Relaxed structures from a DFT study of interstitial H at the (112)[1-10] symmetric tilt grain boundary in C11b MoSi2

They can include metastable forms and reference structures, such as a clean host or a free molecule. Learned potentials proposed many of the starting structures, and made any amorphous part.

A bicrystal and its third vector (HMo56Si112), relaxed in r2SCAN:
169
Lattice="9.056 0 0.0014 4.528 9.0347 -0.0002 0.0045 -0.0028 28.2038" pbc="T T T"
Mo 1.13 0.516 0
Mo 5.658 0.516 0
Mo 5.658 5.033 0
Mo 10.186 5.033 -0.001
Si 3.394 4.013 1.129
Si 7.922 4.013 1.129
Si 7.922 8.531 1.129
Si 12.45 8.531 1.129
Si 5.658 2.734 1.343
Si 10.186 2.734 1.344
Si 5.658 7.251 1.343
Si 10.186 7.251 1.343
Mo 3.394 1.691 2.201
Mo 7.922 1.691 2.201
Mo 3.394 6.208 2.2
Mo 7.922 6.208 2.201
Si 1.13 0.558 2.745
Si 5.658 0.558 2.744
Si 5.658 5.076 2.745
Si 10.186 5.076 2.745
Si 3.394 3.955 3.556
Si 7.922 3.955 3.556
Si 7.922 8.472 3.555
Si 12.45 8.472 3.556
Mo 5.658 2.82 4.092
Mo 10.186 2.82 4.093
Mo 5.658 7.338 4.091
Mo 10.186 7.338 4.091
Si 3.394 1.701 4.742
Si 7.922 1.701 4.742
Si 3.394 6.219 4.741
Si 7.922 6.219 4.742
Si 1.13 0.551 5.411
Si 5.658 0.551 5.41
Si 5.658 5.068 5.411
Si 10.186 5.068 5.411
Mo 3.394 3.954 6.09
Mo 7.922 3.954 6.09
Mo 7.922 8.472 6.09
Mo 12.45 8.472 6.09
Si 5.658 2.835 6.701
Si 10.186 2.835 6.703
Si 5.658 7.352 6.702
Si 10.186 7.352 6.702
Si 3.394 1.685 7.394
Si 7.922 1.685 7.396
Si 3.394 6.202 7.394
Si 7.922 6.202 7.395
Mo 1.13 0.567 8.016
Mo 5.659 0.567 8.015
Mo 5.658 5.084 8.014
Mo 10.187 5.084 8.016
Si 3.394 3.969 8.686
Si 7.922 3.969 8.686
Si 7.922 8.486 8.685
Si 12.45 8.487 8.686
Si 5.658 2.819 9.356
Si 10.187 2.818 9.359
Si 5.657 7.336 9.356
Si 10.185 7.336 9.355
Mo 3.394 1.701 10.015
Mo 7.924 1.702 10.017
Mo 3.394 6.216 10.016
Mo 7.922 6.217 10.013
Si 1.13 0.566 10.542
Si 5.659 0.565 10.541
Si 5.657 5.082 10.542
Si 10.187 5.083 10.541
Si 7.92 8.477 11.348
Si 3.392 3.961 11.355
Si 7.922 3.962 11.351
Si 12.448 8.479 11.353
Mo 5.659 2.831 11.903
Mo 10.188 2.835 11.918
Mo 5.656 7.346 11.899
Mo 10.183 7.349 11.899
Si 3.419 1.767 12.731
Si 7.918 1.787 12.755
Si 3.394 6.298 12.751
Si 7.913 6.311 12.755
Si 1.122 0.501 12.965
Si 5.663 0.506 12.97
Si 5.664 5.029 12.97
Si 10.168 5.049 12.966
Mo 3.346 3.976 14.115
Mo 7.905 4.004 14.11
Mo 7.912 8.535 14.108
Mo 12.448 8.519 14.103
H 1.731 2.871 14.448
Si 1.118 0.483 15.227
Si 5.685 0.498 15.228
Si 5.652 5.021 15.229
Si 10.15 5.067 15.225
Si 7.917 1.781 15.442
Si 3.391 6.298 15.448
Si 7.911 6.31 15.445
Si 3.452 1.744 15.491
Mo 10.199 2.829 16.245
Mo 5.669 2.824 16.306
Mo 5.66 7.338 16.305
Mo 10.188 7.349 16.309
Si 3.406 3.963 16.851
Si 7.926 3.959 16.852
Si 7.924 8.468 16.858
Si 12.455 8.474 16.852
Si 1.137 0.564 17.655
Si 5.666 0.56 17.661
Si 5.666 5.079 17.66
Si 10.197 5.08 17.655
Mo 3.396 1.7 18.187
Mo 7.941 1.703 18.182
Mo 3.399 6.213 18.187
Mo 7.931 6.212 18.19
Si 5.667 2.815 18.849
Si 5.665 7.332 18.847
Si 10.193 7.333 18.849
Si 10.199 2.809 18.865
Si 3.404 3.966 19.517
Si 7.93 3.966 19.517
Si 7.93 8.482 19.52
Si 12.459 8.483 19.518
Mo 1.139 0.563 20.186
Mo 5.668 0.564 20.185
Mo 5.666 5.079 20.188
Mo 10.195 5.079 20.182
Si 3.404 1.68 20.811
Si 7.931 1.681 20.808
Si 3.403 6.198 20.807
Si 7.931 6.198 20.809
Si 5.667 2.831 21.502
Si 10.195 2.83 21.506
Si 5.667 7.347 21.503
Si 10.195 7.348 21.502
Mo 3.403 3.95 22.113
Mo 7.931 3.95 22.113
Mo 7.932 8.467 22.113
Mo 12.459 8.468 22.112
Si 1.139 0.545 22.792
Si 5.667 0.546 22.794
Si 5.667 5.063 22.793
Si 10.195 5.063 22.792
Si 3.403 1.697 23.462
Si 7.931 1.697 23.462
Si 3.403 6.214 23.46
Si 7.931 6.214 23.462
Mo 5.667 2.816 24.111
Mo 10.195 2.815 24.112
Mo 5.667 7.333 24.111
Mo 10.195 7.333 24.111
Si 7.931 3.95 24.648
Si 3.403 3.95 24.648
Si 7.931 8.467 24.648
Si 12.459 8.467 24.648
Si 1.139 0.553 25.459
Si 5.667 0.553 25.46
Si 5.667 5.071 25.459
Si 10.195 5.071 25.459
Mo 3.403 1.686 26.002
Mo 7.931 1.686 26.001
Mo 3.403 6.203 26
Mo 7.931 6.203 26.002
Si 5.667 2.729 26.861
Si 10.195 2.729 26.863
Si 5.667 7.246 26.861
Si 10.195 7.246 26.861
Si 3.403 4.009 27.075
Si 7.931 4.008 27.075
Si 7.931 8.526 27.075
Si 12.459 8.526 27.074

A bicrystal and its third vector (HMo28Si56), relaxed in r2SCAN:
85
Lattice="4.528 4.5174 0.0006 -4.528 4.5174 -0.0021 0.0086 -0.0046 28.2126" pbc="T T T"
Mo -3.394 5.027 -0.002
Mo 1.133 5.027 0
Si -1.13 4.008 1.131
Si 3.398 4.008 1.132
Si 1.134 2.73 1.347
Si 1.134 7.247 1.347
Mo -1.13 1.686 2.204
Mo -1.13 6.203 2.203
Si -3.394 5.072 2.745
Si 1.134 5.072 2.747
Si -1.13 3.951 3.558
Si 3.398 3.951 3.559
Mo 1.134 2.817 4.095
Mo 1.134 7.334 4.095
Si -1.13 1.698 4.743
Si -1.13 6.216 4.742
Si -3.394 5.065 5.411
Si 1.134 5.065 5.413
Mo -1.13 3.952 6.094
Mo 3.398 3.952 6.095
Si 1.134 2.833 6.703
Si 1.134 7.35 6.703
Si -1.13 1.682 7.397
Si -1.13 6.2 7.394
Mo -3.394 5.083 8.018
Mo 1.134 5.083 8.021
Si -1.13 3.968 8.686
Si 3.398 3.968 8.688
Si 1.134 2.817 9.36
Si 1.132 7.335 9.357
Mo -1.129 1.7 10.025
Mo -1.131 6.217 10.02
Si -3.395 5.084 10.541
Si 1.135 5.081 10.541
Si -1.134 3.959 11.351
Si 3.394 3.962 11.354
Mo 1.133 2.836 11.92
Mo 1.133 7.351 11.903
Si -1.117 6.288 12.729
Si -1.137 1.787 12.756
Si -3.401 5.025 12.967
Si 1.12 5.049 12.969
Mo -1.16 4.015 14.123
Mo 3.346 3.982 14.124
H 1.714 2.88 14.458
Si -3.414 5.001 15.229
Si 1.124 5.059 15.229
Si -1.139 1.781 15.451
Si -1.089 6.266 15.498
Mo 1.147 2.825 16.253
Mo 1.144 7.342 16.322
Si -1.126 3.949 16.865
Si 3.412 3.961 16.862
Si -3.381 5.082 17.662
Si 1.15 5.073 17.665
Mo -1.108 1.699 18.188
Mo -1.121 6.213 18.19
Si 1.153 2.804 18.876
Si 1.147 7.33 18.86
Si -1.116 3.963 19.528
Si 3.415 3.963 19.528
Mo -3.378 5.077 20.191
Mo 1.151 5.078 20.186
Si -1.114 1.676 20.819
Si -1.113 6.193 20.82
Si 1.15 2.826 21.515
Si 1.15 7.343 21.514
Mo -1.113 3.946 22.118
Mo 3.414 3.946 22.119
Si -3.378 5.057 22.801
Si 1.151 5.057 22.803
Si -1.114 1.691 23.471
Si -1.113 6.208 23.47
Mo 1.151 2.809 24.118
Mo 1.151 7.327 24.118
Si -1.113 3.943 24.657
Si 3.415 3.943 24.658
Si -3.377 5.064 25.467
Si 1.151 5.064 25.47
Mo -1.113 1.678 26.008
Mo -1.113 6.195 26.007
Si 1.151 2.721 26.871
Si 1.151 7.238 26.871
Si -1.113 4.001 27.084
Si 3.415 4.001 27.085

A bicrystal and its third vector (HMo14Si28), relaxed in r2SCAN:
43
Lattice="4.528 0 0.0013 0 4.5174 -0.0008 0.0083 -0.0048 28.2264" pbc="T T T"
Mo 1.136 0.506 -0.003
Si 3.4 4.006 1.13
Si 1.136 2.727 1.345
Mo 3.4 1.683 2.204
Si 1.136 0.552 2.745
Si 3.4 3.949 3.557
Mo 1.136 2.816 4.095
Si 3.4 1.697 4.742
Si 1.136 0.546 5.41
Mo 3.4 3.953 6.096
Si 1.136 2.833 6.701
Si 3.401 1.682 7.393
Mo 1.137 0.567 8.023
Si 3.4 3.97 8.685
Si 1.135 2.819 9.356
Mo 3.399 1.703 10.03
Si 1.136 0.567 10.541
Si 3.391 3.962 11.349
Mo 1.134 2.841 11.916
Si 3.399 1.777 12.735
Si 1.109 0.534 12.968
Mo 3.303 3.998 14.144
H 1.693 2.903 14.467
Si 1.084 0.526 15.231
Si 3.413 1.752 15.503
Mo 1.143 2.828 16.278
Si 3.399 3.957 16.876
Si 1.149 0.562 17.672
Mo 3.415 1.702 18.194
Si 1.152 2.808 18.889
Si 3.415 3.964 19.541
Mo 1.152 0.561 20.194
Si 3.416 1.675 20.836
Si 1.152 2.826 21.529
Mo 3.416 3.947 22.125
Si 1.152 0.538 22.817
Si 3.416 1.689 23.485
Mo 1.152 2.808 24.125
Si 3.416 3.941 24.67
Si 1.152 0.544 25.484
Mo 3.416 1.676 26.018
Si 1.153 2.718 26.885
Si 3.417 3.998 27.098
